Relaxed point defects in V5Ga2C3 (R-3m)

Each is one defect in a periodic cell, named by the atoms that it adds and removes. Nearby atoms may have rearranged, and its site needn't be the most stable one. Unless it was free, the lattice is the bulk crystal's, which may come from another functional.

As in place of one C atom (AsC26Ga18V45), relaxed in r2SCAN:
90
Lattice="-2.9192 3.3708 15.1814 -7.2979 -4.2135 15.1814 -1.4596 -0.8427 30.3628" pbc="T T T"
V -2.91 -1.68 6.513
V -1.458 0.836 6.514
C -1.458 -0.842 7.614
Ga -2.928 -1.69 10.776
Ga -1.453 0.845 10.779
V -4.376 -2.527 12.888
V -2.923 -0.008 12.855
C -5.835 -3.369 13.932
C -4.376 -0.841 13.93
C -1.465 -0.846 13.925
C -2.939 1.7 13.892
V -1.561 0.904 15.058
V -7.291 -4.21 15.173
V -2.915 -1.683 15.158
V -4.376 0.839 15.171
C -4.376 -2.526 16.4
C -2.926 0.011 16.391
V -5.82 -3.36 17.484
V -4.375 -0.86 17.483
V -2.928 1.694 17.46
V -1.699 -0.981 17.629
Ga -7.289 -4.208 19.588
Ga -4.377 0.837 19.587
Ga -5.761 -1.726 19.659
Ga -2.988 -1.725 19.658
V -5.84 -3.372 21.716
V -7.291 -0.845 21.671
V -4.376 -0.837 21.716
V -1.463 -0.844 21.672
V -2.924 1.69 21.696
C -7.299 -2.523 22.786
C -4.377 -2.527 22.802
C -5.841 0.002 22.786
C -2.912 0.002 22.788
V -7.296 -4.212 23.884
V -5.843 -1.68 23.885
V -2.911 -1.681 23.886
V -4.377 0.846 23.884
Ga -5.841 -3.372 25.962
Ga -7.3 -0.831 25.958
Ga -4.384 -0.837 25.954
Ga -1.446 -0.835 25.952
Ga -2.914 1.69 25.96
V -8.75 -1.672 28.039
V -5.841 -1.672 28.037
V -2.916 -1.684 28.027
V -4.388 0.843 28.036
V -7.295 -4.212 28.058
C -7.295 -2.519 29.107
C -4.353 -2.513 29.072
C -5.835 0.001 29.112
C -2.916 -0.024 29.074
V -5.73 -3.309 30.238
V -2.917 1.567 30.24
V -7.295 -0.843 30.341
V -4.38 -0.839 30.353
C -8.767 -1.681 31.575
C -5.822 -1.68 31.573
C -2.915 -1.683 31.574
C -4.373 0.831 31.573
As -7.293 -4.211 31.741
V -4.364 -2.519 32.641
V -2.916 -0.012 32.641
V -5.851 0.012 32.664
V -7.294 -2.244 32.814
Ga -8.794 -3.346 34.786
Ga -5.796 -3.346 34.787
Ga -7.295 -0.756 34.84
Ga -4.382 -0.838 34.769
V -7.296 -2.521 36.852
V -5.832 0 36.898
C -7.296 -4.212 37.942
C -8.754 -1.689 37.967
C -5.838 -1.689 37.967
C -4.373 0.848 37.969
V -8.749 -3.372 39.052
V -5.841 -3.373 39.05
V -7.296 -0.849 39.067
V -4.375 -0.843 39.066
Ga -7.289 -2.536 41.14
Ga -5.835 -0.007 41.135
V -8.742 -3.371 43.22
V -7.287 -0.852 43.218
C -8.748 -1.688 44.289
V -7.296 -2.526 45.522
C -8.758 -3.381 46.756
C -7.285 -0.831 46.754
V -8.509 -1.824 47.996
Ga -10.214 -2.572 49.967
V -10.214 -2.52 54.234
